Relaxed structures from a DFT study of Pd at the coincidence interface of Cu(111) with Ti-terminated TiN(111)

They can include metastable forms and reference structures, such as a clean host or a free molecule. Learned potentials proposed many of the starting structures, and made any amorphous part.

A periodic cell (Cu83N27PdTi36), relaxed in r2SCAN with the first 30 atoms held:
147
Lattice="7.5849 4.3791 0 -7.5849 4.3791 0 0 0 24.2582" pbc="T T T"
N 0.834 1.48 19.421
N -1.695 2.94 19.379
N 3.362 2.94 19.379
N -4.223 4.399 19.422
N 0.834 4.399 19.422
N 5.89 4.399 19.422
N -1.695 5.859 19.421
N 3.362 5.859 19.421
N 0.834 7.319 19.379
Ti -2.522 1.507 20.564
Ti 2.535 1.507 20.564
Ti -0.041 2.94 20.564
Ti 5.016 2.94 20.564
Ti -2.522 4.372 20.564
Ti 2.535 4.372 20.564
Ti 0.006 5.886 20.564
Ti 2.488 7.319 20.564
Ti 0.006 8.751 20.564
Cu -0.501 0.865 22.843
Cu -4.088 2.943 22.843
Cu -1.695 2.94 22.771
Cu 0.969 2.943 22.843
Cu 3.362 2.94 22.771
Cu -5.552 5.01 22.843
Cu -0.495 5.01 22.843
Cu 4.561 5.01 22.843
Cu -3.029 5.244 22.843
Cu 2.027 5.244 22.843
Cu -1.56 7.322 22.843
Cu 0.834 7.319 22.771
Cu -2.941 2.186 0.65
Cu -0.427 2.238 0.65
Cu 2.115 2.186 0.65
Cu -6.786 4.39 0.651
Cu -4.227 4.398 0.656
Cu -1.73 4.39 0.651
Cu 0.829 4.398 0.654
Cu 3.328 4.39 0.651
Cu 5.886 4.398 0.655
Cu -2.955 6.618 0.651
Cu -0.414 6.565 0.651
Cu 2.101 6.618 0.65
Cu -1.698 1.477 2.712
Cu 0.825 1.476 2.706
Cu -5.498 3.671 2.714
Cu -2.971 3.661 2.714
Cu -0.442 3.671 2.712
Cu 2.085 3.661 2.712
Cu 4.614 3.671 2.714
Cu -4.227 5.856 2.713
Cu -1.704 5.855 2.707
Cu 0.83 5.857 2.712
Cu 3.353 5.856 2.705
Cu -0.444 8.04 2.713
Cu -0.441 0.746 4.77
Cu -4.237 2.937 4.773
Cu -1.704 2.936 4.769
Cu 0.821 2.936 4.772
Cu 3.348 2.936 4.769
Cu -5.498 5.128 4.772
Cu -2.971 5.124 4.773
Cu -0.441 5.126 4.769
Cu 2.087 5.125 4.768
Cu 4.616 5.128 4.769
Cu -1.708 7.315 4.773
Cu 0.821 7.316 4.771
Cu -2.973 2.214 6.827
Cu -0.445 2.201 6.832
Cu 2.08 2.21 6.835
Cu -6.759 4.393 6.829
Cu -4.238 4.396 6.842
Cu -1.703 4.395 6.827
Cu 0.821 4.395 6.835
Cu 3.358 4.398 6.823
Cu 5.88 4.397 6.836
Cu -2.979 6.582 6.828
Cu -0.447 6.585 6.829
Cu 2.08 6.578 6.829
Cu -1.737 1.488 8.892
Cu 0.811 1.457 8.886
Cu -5.497 3.628 8.894
Cu -0.443 3.643 8.89
Cu 4.62 3.644 8.889
Cu -2.953 3.687 8.895
Cu 2.118 3.697 8.878
Cu -4.272 5.865 8.902
Cu -1.723 5.857 8.877
Cu 0.787 5.858 8.899
Cu 3.351 5.861 8.877
Cu -0.428 8.05 8.887
Cu -0.544 0.796 10.954
Cu -4.119 2.929 10.96
Cu -5.55 4.976 10.973
Cu 4.545 5.041 10.961
Cu -0.551 5.061 10.955
Cu -3.039 5.206 10.966
Cu 2.044 5.268 10.968
Cu -1.606 7.305 10.957
Cu -1.725 2.932 11.059
Pd 0.957 2.924 11.064
Cu 3.433 2.935 11.063
Cu 0.801 7.31 11.062
Ti -2.522 1.503 13.267
Ti 2.538 1.508 13.262
Ti -0.05 2.936 13.279
Ti 5.025 2.935 13.266
Ti -7.567 4.371 13.262
Ti -2.519 4.37 13.269
Ti 2.54 4.367 13.264
Ti 0.015 5.881 13.26
Ti 2.492 7.314 13.261
N -0.846 1.464 14.429
N -3.388 2.937 14.423
N 1.67 2.937 14.432
N -5.898 4.407 14.421
N -0.846 4.41 14.429
N 4.214 4.403 14.423
N 1.686 5.846 14.422
N -3.371 5.85 14.423
N -0.854 7.316 14.417
Ti 0.837 1.476 15.644
Ti -4.22 4.399 15.639
Ti 0.837 4.4 15.644
Ti 5.894 4.395 15.641
Ti -1.69 5.86 15.642
Ti 3.365 5.856 15.641
Ti 0.839 7.317 15.646
Ti -1.694 2.938 15.653
Ti 3.37 2.938 15.652
N -0.007 0.018 16.915
N -2.536 1.478 16.915
N 2.521 1.478 16.915
N -5.063 2.938 16.914
N -0.008 2.938 16.916
N 5.05 2.938 16.917
N -2.536 4.399 16.915
N 2.521 4.398 16.915
N -0.006 5.859 16.914
Ti -0.849 1.474 18.187
Ti -3.385 2.939 18.186
Ti 1.671 2.939 18.186
Ti -5.905 4.402 18.186
Ti -0.849 4.403 18.187
Ti 4.207 4.403 18.186
Ti -3.377 5.854 18.186
Ti 1.679 5.854 18.186
Ti -0.857 7.318 18.185

A periodic cell (Cu83N27PdTi36), relaxed in r2SCAN with the first 30 atoms held:
147
Lattice="7.5849 4.3791 0 -7.5849 4.3791 0 0 0 24.2582" pbc="T T T"
N 0.834 1.48 19.421
N -1.695 2.94 19.379
N 3.362 2.94 19.379
N -4.223 4.399 19.422
N 0.834 4.399 19.422
N 5.89 4.399 19.422
N -1.695 5.859 19.421
N 3.362 5.859 19.421
N 0.834 7.319 19.379
Ti -2.522 1.507 20.564
Ti 2.535 1.507 20.564
Ti -0.041 2.94 20.564
Ti 5.016 2.94 20.564
Ti -2.522 4.372 20.564
Ti 2.535 4.372 20.564
Ti 0.006 5.886 20.564
Ti 2.488 7.319 20.564
Ti 0.006 8.751 20.564
Cu -0.501 0.865 22.843
Cu -4.088 2.943 22.843
Cu -1.695 2.94 22.771
Cu 0.969 2.943 22.843
Cu 3.362 2.94 22.771
Cu -5.552 5.01 22.843
Cu -0.495 5.01 22.843
Cu 4.561 5.01 22.843
Cu -3.029 5.244 22.843
Cu 2.027 5.244 22.843
Cu -1.56 7.322 22.843
Cu 0.834 7.319 22.771
Cu -2.932 2.186 0.649
Cu -0.417 2.239 0.649
Cu 2.125 2.186 0.649
Cu -2.946 6.618 0.65
Cu -0.404 6.565 0.649
Cu 2.111 6.618 0.65
Cu -6.777 4.39 0.65
Cu -4.218 4.398 0.654
Cu -1.72 4.39 0.65
Cu 0.839 4.399 0.654
Cu 3.337 4.39 0.65
Cu 5.895 4.398 0.654
Cu -1.681 1.477 2.71
Cu 0.842 1.477 2.704
Cu -5.482 3.672 2.712
Cu -2.954 3.662 2.711
Cu -0.424 3.672 2.71
Cu 2.103 3.662 2.712
Cu 4.632 3.672 2.712
Cu -4.209 5.857 2.711
Cu -1.686 5.856 2.704
Cu 0.848 5.857 2.711
Cu 3.371 5.856 2.704
Cu -0.426 8.04 2.712
Cu -0.418 0.746 4.767
Cu -4.21 2.938 4.768
Cu -1.681 2.938 4.765
Cu 0.846 2.937 4.769
Cu 3.375 2.938 4.77
Cu -5.474 5.129 4.769
Cu -2.945 5.126 4.769
Cu -0.416 5.127 4.766
Cu 2.113 5.126 4.769
Cu 4.64 5.128 4.768
Cu -1.683 7.315 4.77
Cu 0.847 7.317 4.77
Cu -2.942 2.212 6.824
Cu -0.415 2.203 6.823
Cu 2.115 2.214 6.83
Cu -6.732 4.399 6.825
Cu -4.208 4.4 6.832
Cu -1.671 4.397 6.823
Cu 0.857 4.397 6.831
Cu 3.387 4.396 6.831
Cu 5.908 4.392 6.832
Cu -2.944 6.581 6.831
Cu -0.413 6.586 6.825
Cu 2.118 6.585 6.825
Cu -1.695 1.472 8.876
Cu 0.855 1.482 8.882
Cu -5.47 3.647 8.884
Cu -0.395 3.648 8.876
Cu 4.654 3.635 8.899
Cu -2.93 3.688 8.876
Cu 2.142 3.686 8.899
Cu -4.229 5.866 8.897
Cu -1.674 5.854 8.883
Cu 0.844 5.869 8.881
Cu 3.389 5.856 8.883
Cu -0.391 8.049 8.883
Cu -0.423 0.78 10.928
Cu -4.159 2.944 10.939
Cu -0.412 5.089 10.928
Cu 0.991 2.932 10.975
Cu -5.518 5.033 10.962
Cu 4.589 5.011 10.967
Cu -2.991 5.247 10.966
Cu 2.08 5.229 10.963
Cu -1.557 7.308 10.972
Pd -1.67 2.938 11.117
Cu 3.386 2.938 11.069
Cu 0.858 7.317 11.062
Ti -2.527 1.5 13.271
Ti 2.536 1.506 13.267
Ti -0.03 2.934 13.272
Ti 5.018 2.936 13.267
Ti -2.523 4.376 13.271
Ti 2.537 4.366 13.266
Ti 0.008 5.887 13.264
Ti 2.487 7.314 13.265
Ti 0.01 8.745 13.264
N -0.845 1.467 14.422
N -3.391 2.937 14.423
N 1.672 2.936 14.43
N -5.902 4.406 14.423
N -0.845 4.407 14.421
N 4.208 4.402 14.428
N 1.682 5.846 14.423
N -3.376 5.852 14.429
N -0.862 7.317 14.425
Ti 0.834 1.477 15.645
Ti -1.693 2.939 15.646
Ti -4.222 4.397 15.644
Ti 0.834 4.399 15.644
Ti 5.893 4.399 15.644
Ti -1.692 5.857 15.645
Ti 3.363 5.859 15.645
Ti 0.835 7.318 15.648
Ti 3.363 2.939 15.65
N -0.009 0.018 16.916
N -2.537 1.479 16.915
N 2.52 1.478 16.916
N -5.065 2.938 16.916
N -0.009 2.938 16.916
N 5.048 2.939 16.916
N -2.537 4.398 16.916
N 2.52 4.398 16.916
N -0.008 5.858 16.916
Ti -0.85 1.475 18.186
Ti -3.385 2.939 18.186
Ti 1.671 2.939 18.187
Ti -5.906 4.402 18.186
Ti -0.85 4.402 18.186
Ti 4.207 4.402 18.187
Ti -3.378 5.854 18.187
Ti 1.678 5.854 18.186
Ti -0.857 7.318 18.185

A periodic cell (Cu83N27PdTi36), relaxed in r2SCAN with the first 30 atoms held:
147
Lattice="7.5849 4.3791 0 -7.5849 4.3791 0 0 0 24.2582" pbc="T T T"
N 0.834 1.48 19.421
N -1.695 2.94 19.379
N 3.362 2.94 19.379
N -4.223 4.399 19.422
N 0.834 4.399 19.422
N 5.89 4.399 19.422
N -1.695 5.859 19.421
N 3.362 5.859 19.421
N 0.834 7.319 19.379
Ti -2.522 1.507 20.564
Ti 2.535 1.507 20.564
Ti -0.041 2.94 20.564
Ti 5.016 2.94 20.564
Ti -2.522 4.372 20.564
Ti 2.535 4.372 20.564
Ti 0.006 5.886 20.564
Ti 2.488 7.319 20.564
Ti 0.006 8.751 20.564
Cu -0.501 0.865 22.843
Cu -4.088 2.943 22.843
Cu -1.695 2.94 22.771
Cu 0.969 2.943 22.843
Cu 3.362 2.94 22.771
Cu -5.552 5.01 22.843
Cu -0.495 5.01 22.843
Cu 4.561 5.01 22.843
Cu -3.029 5.244 22.843
Cu 2.027 5.244 22.843
Cu -1.56 7.322 22.843
Cu 0.834 7.319 22.771
Cu -2.939 2.181 0.649
Cu -0.425 2.233 0.648
Cu 2.117 2.181 0.649
Cu -6.784 4.384 0.65
Cu -1.729 4.385 0.648
Cu -0.411 6.559 0.649
Cu -4.227 4.393 0.655
Cu 0.832 4.393 0.653
Cu 3.33 4.385 0.65
Cu 5.887 4.392 0.655
Cu -2.954 6.613 0.651
Cu 2.104 6.613 0.651
Cu -1.695 1.467 2.709
Cu 0.827 1.466 2.702
Cu -5.496 3.662 2.716
Cu -2.969 3.653 2.71
Cu -0.439 3.662 2.708
Cu 2.09 3.653 2.71
Cu 4.618 3.662 2.716
Cu -4.225 5.848 2.712
Cu -1.702 5.846 2.703
Cu 0.834 5.847 2.709
Cu 3.358 5.847 2.705
Cu -0.44 8.028 2.712
Cu -0.436 0.725 4.762
Cu -4.228 2.926 4.773
Cu -1.702 2.923 4.762
Cu 0.828 2.923 4.762
Cu 3.354 2.926 4.773
Cu -5.496 5.117 4.771
Cu -2.969 5.115 4.766
Cu -0.436 5.116 4.762
Cu 2.098 5.115 4.766
Cu 4.624 5.116 4.772
Cu -1.703 7.298 4.773
Cu 0.828 7.298 4.772
Cu -2.965 2.197 6.833
Cu -0.439 2.158 6.797
Cu 2.085 2.198 6.836
Cu -6.752 4.37 6.827
Cu -4.238 4.385 6.836
Cu -1.713 4.39 6.802
Cu 0.845 4.391 6.808
Cu 3.367 4.382 6.831
Cu 5.883 4.371 6.836
Cu -2.974 6.568 6.832
Cu -0.44 6.569 6.835
Cu 2.095 6.568 6.831
Cu -1.753 1.43 8.901
Cu 0.85 1.415 8.894
Cu -5.491 3.617 8.903
Pd -0.431 3.615 8.906
Cu 4.624 3.62 8.905
Cu -2.989 3.666 8.896
Cu 2.145 3.664 8.907
Cu -4.256 5.845 8.905
Cu 3.351 5.834 8.895
Cu -1.719 5.862 8.898
Cu 0.812 5.876 8.904
Cu -0.42 8.041 8.901
Cu -0.49 0.838 10.962
Cu -4.11 2.896 10.97
Cu 0.987 2.885 11.001
Cu -5.543 4.984 10.983
Cu -0.504 5.008 11.031
Cu 4.556 4.997 10.984
Cu -3.021 5.204 10.967
Cu 2.026 5.204 10.967
Cu -1.572 7.295 10.975
Cu -1.712 2.909 11.096
Cu 3.38 2.913 11.069
Cu 0.831 7.294 11.072
Ti -2.519 1.504 13.27
Ti 2.536 1.507 13.264
Ti -0.039 2.941 13.265
Ti 5.019 2.936 13.267
Ti -7.571 4.37 13.261
Ti -2.514 4.37 13.269
Ti 2.543 4.367 13.264
Ti 0.011 5.889 13.28
Ti 2.491 7.317 13.265
N -0.843 1.47 14.422
N -3.388 2.938 14.424
N 1.669 2.939 14.424
N -5.9 4.407 14.423
N -0.843 4.408 14.429
N 4.213 4.405 14.425
N -3.372 5.849 14.423
N 1.688 5.848 14.425
N -0.86 7.32 14.426
Ti 0.836 1.48 15.641
Ti -1.691 2.94 15.65
Ti 3.366 2.939 15.649
Ti -4.22 4.399 15.641
Ti 0.838 4.399 15.643
Ti 5.894 4.399 15.642
Ti -1.692 5.859 15.645
Ti 3.365 5.859 15.644
Ti 0.838 7.32 15.65
N -0.007 0.02 16.916
N -2.535 1.48 16.916
N 2.521 1.479 16.915
N -5.064 2.939 16.916
N -0.007 2.939 16.915
N 5.049 2.939 16.916
N -2.536 4.399 16.916
N 2.521 4.398 16.916
N -0.007 5.859 16.916
Ti -0.849 1.475 18.186
Ti -3.385 2.939 18.186
Ti 1.672 2.939 18.186
Ti -5.906 4.403 18.186
Ti -0.849 4.403 18.186
Ti 4.207 4.403 18.186
Ti -3.378 5.854 18.186
Ti 1.679 5.854 18.187
Ti -0.857 7.318 18.186

A periodic cell (Cu83N27PdTi36), relaxed in r2SCAN with the first 30 atoms held:
147
Lattice="7.5849 4.3791 0 -7.5849 4.3791 0 0 0 24.2582" pbc="T T T"
N 0.834 1.48 19.421
N -1.695 2.94 19.379
N 3.362 2.94 19.379
N -4.223 4.399 19.422
N 0.834 4.399 19.422
N 5.89 4.399 19.422
N -1.695 5.859 19.421
N 3.362 5.859 19.421
N 0.834 7.319 19.379
Ti -2.522 1.507 20.564
Ti 2.535 1.507 20.564
Ti -0.041 2.94 20.564
Ti 5.016 2.94 20.564
Ti -2.522 4.372 20.564
Ti 2.535 4.372 20.564
Ti 0.006 5.886 20.564
Ti 2.488 7.319 20.564
Ti 0.006 8.751 20.564
Cu -0.501 0.865 22.843
Cu -4.088 2.943 22.843
Cu -1.695 2.94 22.771
Cu 0.969 2.943 22.843
Cu 3.362 2.94 22.771
Cu -5.552 5.01 22.843
Cu -0.495 5.01 22.843
Cu 4.561 5.01 22.843
Cu -3.029 5.244 22.843
Cu 2.027 5.244 22.843
Cu -1.56 7.322 22.843
Cu 0.834 7.319 22.771
Cu -0.42 2.24 0.648
Cu 2.123 2.187 0.648
Cu -6.779 4.39 0.649
Cu -2.935 2.187 0.65
Cu -4.221 4.399 0.654
Cu -1.723 4.392 0.651
Cu 0.836 4.399 0.654
Cu 3.335 4.392 0.651
Cu 5.893 4.399 0.654
Cu -2.947 6.619 0.651
Cu -0.406 6.565 0.651
Cu 2.11 6.618 0.651
Cu -1.686 1.48 2.71
Cu 0.838 1.478 2.701
Cu -5.486 3.672 2.71
Cu -2.961 3.664 2.713
Cu -0.43 3.673 2.71
Cu 2.099 3.663 2.71
Cu 4.63 3.675 2.713
Cu -4.213 5.859 2.709
Cu -1.691 5.857 2.71
Cu 0.843 5.856 2.713
Cu 3.366 5.857 2.71
Cu -0.429 8.041 2.71
Cu -0.423 0.748 4.763
Cu -4.22 2.941 4.775
Cu -1.692 2.943 4.765
Cu 0.841 2.941 4.763
Cu 3.376 2.944 4.765
Cu -5.477 5.13 4.762
Cu -2.954 5.131 4.773
Cu -0.422 5.126 4.772
Cu 2.108 5.124 4.775
Cu 4.638 5.133 4.774
Cu -1.684 7.321 4.774
Cu 0.842 7.313 4.765
Cu -2.956 2.219 6.833
Cu -0.442 2.218 6.802
Cu 2.127 2.226 6.802
Cu -6.735 4.376 6.802
Cu -4.217 4.402 6.844
Cu -1.687 4.404 6.828
Cu 0.846 4.394 6.844
Cu 3.385 4.403 6.833
Cu 5.906 4.404 6.844
Cu -2.942 6.591 6.829
Cu -0.42 6.585 6.829
Cu 2.107 6.578 6.833
Cu -1.74 1.489 8.912
Pd 0.846 1.48 8.903
Cu -5.455 3.613 8.911
Cu 4.644 3.644 8.905
Cu -2.929 3.687 8.905
Cu -0.437 3.681 8.898
Cu 2.147 3.715 8.912
Cu -4.191 5.868 8.899
Cu -1.682 5.86 8.893
Cu 0.821 5.865 8.905
Cu 3.374 5.859 8.897
Cu -0.42 8.027 8.899
Cu -0.501 0.854 11.014
Cu -4.072 2.927 10.982
Cu 0.981 2.966 11.016
Cu -5.511 4.999 11.01
Cu -0.479 5.031 10.972
Cu 4.564 5.016 10.977
Cu -2.991 5.237 10.975
Cu 2.058 5.255 10.98
Cu -1.564 7.311 10.978
Cu -1.674 2.947 11.064
Cu 3.378 2.93 11.065
Cu 0.838 7.322 11.065
Ti -2.517 1.506 13.266
Ti 2.537 1.509 13.275
Ti -0.041 2.933 13.275
Ti 5.018 2.935 13.264
Ti -2.518 4.367 13.264
Ti 2.538 4.366 13.266
Ti 0.009 5.885 13.263
Ti 2.489 7.315 13.266
Ti 0.013 8.745 13.276
N -0.846 1.466 14.43
N -3.389 2.937 14.424
N 1.667 2.939 14.431
N -5.899 4.406 14.429
N -0.845 4.406 14.424
N 4.212 4.406 14.423
N -3.373 5.847 14.425
N 1.683 5.847 14.424
N -0.86 7.315 14.425
Ti 0.836 1.478 15.647
Ti -4.22 4.397 15.643
Ti 0.835 4.399 15.643
Ti 5.891 4.397 15.644
Ti -1.693 5.857 15.642
Ti 3.364 5.857 15.641
Ti -1.694 2.938 15.651
Ti 3.365 2.939 15.651
Ti 0.837 7.316 15.651
N -0.008 0.018 16.917
N -2.536 1.478 16.916
N 2.521 1.479 16.916
N -5.064 2.938 16.916
N -0.009 2.939 16.917
N 5.048 2.938 16.916
N -2.536 4.398 16.916
N 2.52 4.398 16.916
N -0.008 5.858 16.916
Ti -0.85 1.475 18.187
Ti -3.385 2.938 18.186
Ti 1.671 2.939 18.187
Ti -5.906 4.403 18.187
Ti -0.85 4.403 18.186
Ti 4.207 4.403 18.187
Ti -3.378 5.854 18.186
Ti 1.679 5.854 18.187
Ti -0.857 7.317 18.186

A periodic cell (Cu84N27PdTi36), relaxed in r2SCAN with the first 30 atoms held:
148
Lattice="7.5849 4.3791 0 -7.5849 4.3791 0 0 0 24.2582" pbc="T T T"
N 0.834 1.48 19.421
N -1.695 2.94 19.379
N 3.362 2.94 19.379
N -4.223 4.399 19.422
N 0.834 4.399 19.422
N 5.89 4.399 19.422
N -1.695 5.859 19.421
N 3.362 5.859 19.421
N 0.834 7.319 19.379
Ti -2.522 1.507 20.564
Ti 2.535 1.507 20.564
Ti -0.041 2.94 20.564
Ti 5.016 2.94 20.564
Ti -2.522 4.372 20.564
Ti 2.535 4.372 20.564
Ti 0.006 5.886 20.564
Ti 2.488 7.319 20.564
Ti 0.006 8.751 20.564
Cu -0.501 0.865 22.843
Cu -4.088 2.943 22.843
Cu -1.695 2.94 22.771
Cu 0.969 2.943 22.843
Cu 3.362 2.94 22.771
Cu -5.552 5.01 22.843
Cu -0.495 5.01 22.843
Cu 4.561 5.01 22.843
Cu -3.029 5.244 22.843
Cu 2.027 5.244 22.843
Cu -1.56 7.322 22.843
Cu 0.834 7.319 22.771
Cu -2.931 2.187 0.636
Cu -0.417 2.241 0.637
Cu 2.126 2.187 0.636
Cu -6.777 4.391 0.637
Cu -4.218 4.4 0.64
Cu -1.721 4.391 0.637
Cu 0.838 4.399 0.64
Cu 3.336 4.391 0.637
Cu 5.896 4.399 0.64
Cu -2.945 6.62 0.637
Cu -0.403 6.565 0.636
Cu 2.112 6.62 0.637
Cu -1.681 1.479 2.687
Cu 0.841 1.479 2.68
Cu -5.48 3.675 2.687
Cu -2.956 3.665 2.687
Cu -0.426 3.674 2.686
Cu 2.101 3.665 2.687
Cu 4.633 3.675 2.687
Cu -4.21 5.86 2.686
Cu -1.687 5.858 2.681
Cu 0.848 5.858 2.686
Cu 3.37 5.858 2.68
Cu -0.426 8.043 2.687
Cu -0.418 0.75 4.734
Cu -4.211 2.939 4.736
Cu -1.687 2.938 4.729
Cu 0.843 2.94 4.734
Cu 3.372 2.946 4.728
Cu -5.475 5.131 4.734
Cu -2.95 5.131 4.734
Cu -0.419 5.128 4.733
Cu 2.11 5.131 4.735
Cu 4.637 5.13 4.736
Cu -1.682 7.321 4.734
Cu 0.85 7.319 4.728
Cu -2.945 2.203 6.791
Cu -0.423 2.218 6.775
Cu 2.125 2.218 6.775
Cu -6.735 4.389 6.776
Cu -4.214 4.392 6.789
Cu -1.679 4.39 6.768
Cu 0.863 4.399 6.788
Cu 3.373 4.409 6.791
Cu 5.903 4.413 6.79
Cu -2.953 6.599 6.769
Cu -0.404 6.597 6.768
Cu 2.124 6.594 6.79
Cu 0.855 1.482 8.746
Cu -1.676 5.861 8.737
Cu -2.936 3.65 8.819
Cu -0.352 3.695 8.832
Cu 4.627 3.68 8.822
Cu -4.21 5.798 8.834
Cu 0.869 5.875 8.816
Cu -0.462 8.088 8.836
Cu -1.681 1.541 8.875
Cu -5.515 3.636 8.876
Cu 2.173 3.649 8.875
Cu 3.381 5.861 8.88
Cu -2.722 4.991 10.828
Cu -0.403 5.388 10.819
Cu -1.909 7.196 10.831
Cu -3.335 2.531 11.038
Cu -1.127 3.12 11.05
Cu 3.844 4.568 11.04
Cu 2.025 6.085 11.037
Cu 3.251 2.363 11.057
Cu 1.301 3.86 11.107
Cu -4.899 4.269 11.112
Cu 6.13 5.061 11.11
Cu 0.415 7.707 11.059
Pd 0.842 1.475 11.226
Ti -0.013 0.022 13.306
Ti -2.539 1.478 13.291
Ti 2.52 1.468 13.305
Ti -5.065 2.931 13.29
Ti 0.002 2.937 13.304
Ti 5.028 2.951 13.255
Ti -2.539 4.368 13.253
Ti 2.526 4.397 13.291
Ti 0.017 5.867 13.252
N -3.379 2.939 14.443
N -0.851 4.408 14.418
N 4.209 4.394 14.444
N -3.367 5.85 14.421
N 1.675 5.854 14.442
N -0.861 7.308 14.421
N -0.853 1.481 14.452
N 1.684 2.936 14.452
N -5.91 4.391 14.453
Ti -1.692 5.856 15.635
Ti 0.835 1.478 15.665
Ti -1.694 2.943 15.66
Ti 3.368 2.936 15.66
Ti -4.217 4.395 15.656
Ti 0.835 4.401 15.655
Ti 5.889 4.394 15.656
Ti 3.364 5.856 15.655
Ti 0.832 7.312 15.66
N -0.009 0.016 16.926
N -2.536 1.479 16.923
N 2.523 1.478 16.926
N -5.066 2.938 16.923
N -0.01 2.94 16.925
N 5.05 2.935 16.921
N -2.535 4.4 16.921
N 2.52 4.396 16.923
N -0.011 5.857 16.921
Ti -0.85 1.475 18.192
Ti -3.385 2.939 18.19
Ti 1.671 2.939 18.192
Ti -5.906 4.402 18.192
Ti -0.85 4.404 18.189
Ti 4.207 4.402 18.19
Ti -3.377 5.853 18.19
Ti 1.678 5.853 18.19
Ti -0.858 7.316 18.189

A periodic cell (Cu84N27PdTi36), relaxed in r2SCAN with the first 30 atoms held:
148
Lattice="7.5849 4.3791 0 -7.5849 4.3791 0 0 0 24.2582" pbc="T T T"
N 0.834 1.48 19.421
N -1.695 2.94 19.379
N 3.362 2.94 19.379
N -4.223 4.399 19.422
N 0.834 4.399 19.422
N 5.89 4.399 19.422
N -1.695 5.859 19.421
N 3.362 5.859 19.421
N 0.834 7.319 19.379
Ti -2.522 1.507 20.564
Ti 2.535 1.507 20.564
Ti -0.041 2.94 20.564
Ti 5.016 2.94 20.564
Ti -2.522 4.372 20.564
Ti 2.535 4.372 20.564
Ti 0.006 5.886 20.564
Ti 2.488 7.319 20.564
Ti 0.006 8.751 20.564
Cu -0.501 0.865 22.843
Cu -4.088 2.943 22.843
Cu -1.695 2.94 22.771
Cu 0.969 2.943 22.843
Cu 3.362 2.94 22.771
Cu -5.552 5.01 22.843
Cu -0.495 5.01 22.843
Cu 4.561 5.01 22.843
Cu -3.029 5.244 22.843
Cu 2.027 5.244 22.843
Cu -1.56 7.322 22.843
Cu 0.834 7.319 22.771
Cu -2.934 2.189 0.636
Cu -0.419 2.245 0.637
Cu 2.123 2.189 0.636
Cu -6.78 4.394 0.637
Cu -4.221 4.401 0.64
Cu -1.724 4.394 0.638
Cu 0.836 4.403 0.641
Cu 3.333 4.393 0.637
Cu 5.893 4.402 0.641
Cu -2.947 6.622 0.637
Cu -0.405 6.568 0.638
Cu 2.108 6.622 0.637
Cu -1.686 1.487 2.687
Cu 0.836 1.485 2.678
Cu -5.489 3.678 2.687
Cu -2.96 3.669 2.688
Cu -0.43 3.683 2.688
Cu 2.098 3.669 2.687
Cu 4.628 3.678 2.686
Cu -4.214 5.861 2.685
Cu -1.691 5.863 2.683
Cu 0.84 5.864 2.691
Cu 3.364 5.862 2.679
Cu -0.432 8.05 2.688
Cu -0.425 0.763 4.733
Cu -4.22 2.946 4.73
Cu 0.837 2.949 4.731
Cu 3.368 2.94 4.726
Cu -1.686 2.954 4.733
Cu -5.485 5.135 4.73
Cu -2.952 5.135 4.737
Cu -0.427 5.141 4.746
Cu 2.101 5.137 4.735
Cu 4.632 5.135 4.728
Cu -1.688 7.326 4.737
Cu 0.831 7.33 4.737
Cu -2.942 2.226 6.76
Cu -0.413 2.229 6.786
Cu 2.097 2.217 6.769
Cu -6.752 4.42 6.789
Cu -4.221 4.416 6.777
Cu -1.687 4.411 6.803
Cu 0.834 4.405 6.792
Cu 3.374 4.391 6.761
Cu 5.913 4.411 6.781
Cu -2.941 6.602 6.783
Cu -0.424 6.601 6.808
Cu 2.09 6.605 6.771
Cu 3.368 5.858 8.725
Cu -1.664 1.51 8.803
Cu -5.496 3.693 8.813
Cu -3.004 3.702 8.822
Cu 2.112 3.661 8.812
Cu 4.704 3.707 8.823
Cu 0.832 5.812 8.845
Cu -4.23 5.943 8.799
Cu 0.846 1.498 8.878
Cu -0.46 3.645 8.882
Cu -1.695 5.863 8.862
Cu -0.366 8.048 8.88
Cu -4.463 2.795 10.808
Cu 2.307 4.997 10.824
Cu 4.66 5.416 10.805
Cu -0.523 1.696 11.042
Cu 1.696 2.57 11.039
Cu -2.089 3.358 11.043
Cu -6.309 4.572 11.023
Cu 3.944 3.192 11.054
Cu 6.334 3.817 11.116
Cu 0.105 4.318 11.128
Pd -3.909 5.118 11.138
Cu 0.691 6.745 11.072
Cu -1.612 5.899 11.252
Ti -2.508 1.479 13.247
Ti -5.086 2.948 13.25
Ti -0.009 0.011 13.294
Ti 2.511 1.48 13.287
Ti -0.009 2.931 13.292
Ti 5.055 2.923 13.309
Ti -2.522 4.403 13.308
Ti 2.517 4.37 13.252
Ti -0.011 5.85 13.32
N -0.852 1.474 14.442
N -3.383 2.931 14.412
N 1.677 2.942 14.448
N -5.906 4.395 14.44
N 4.206 4.402 14.415
N 1.69 5.851 14.42
N -0.847 4.392 14.463
N -3.382 5.855 14.458
N -0.847 7.313 14.46
Ti -4.224 4.391 15.65
Ti 3.367 5.856 15.634
Ti 0.835 1.476 15.656
Ti -1.697 2.931 15.66
Ti 3.363 2.944 15.661
Ti 0.843 4.397 15.657
Ti 5.89 4.401 15.653
Ti -1.692 5.858 15.676
Ti 0.843 7.316 15.663
N -0.009 0.017 16.924
N -2.539 1.478 16.921
N 2.521 1.478 16.922
N -5.062 2.935 16.92
N -0.009 2.938 16.923
N 5.046 2.94 16.927
N -2.538 4.394 16.926
N 2.523 4.401 16.921
N -0.005 5.858 16.929
Ti -0.85 1.474 18.191
Ti -3.387 2.937 18.189
Ti 1.671 2.938 18.191
Ti -5.906 4.402 18.19
Ti -0.849 4.402 18.194
Ti 4.207 4.404 18.188
Ti -3.379 5.853 18.192
Ti 1.68 5.853 18.19
Ti -0.857 7.318 18.193
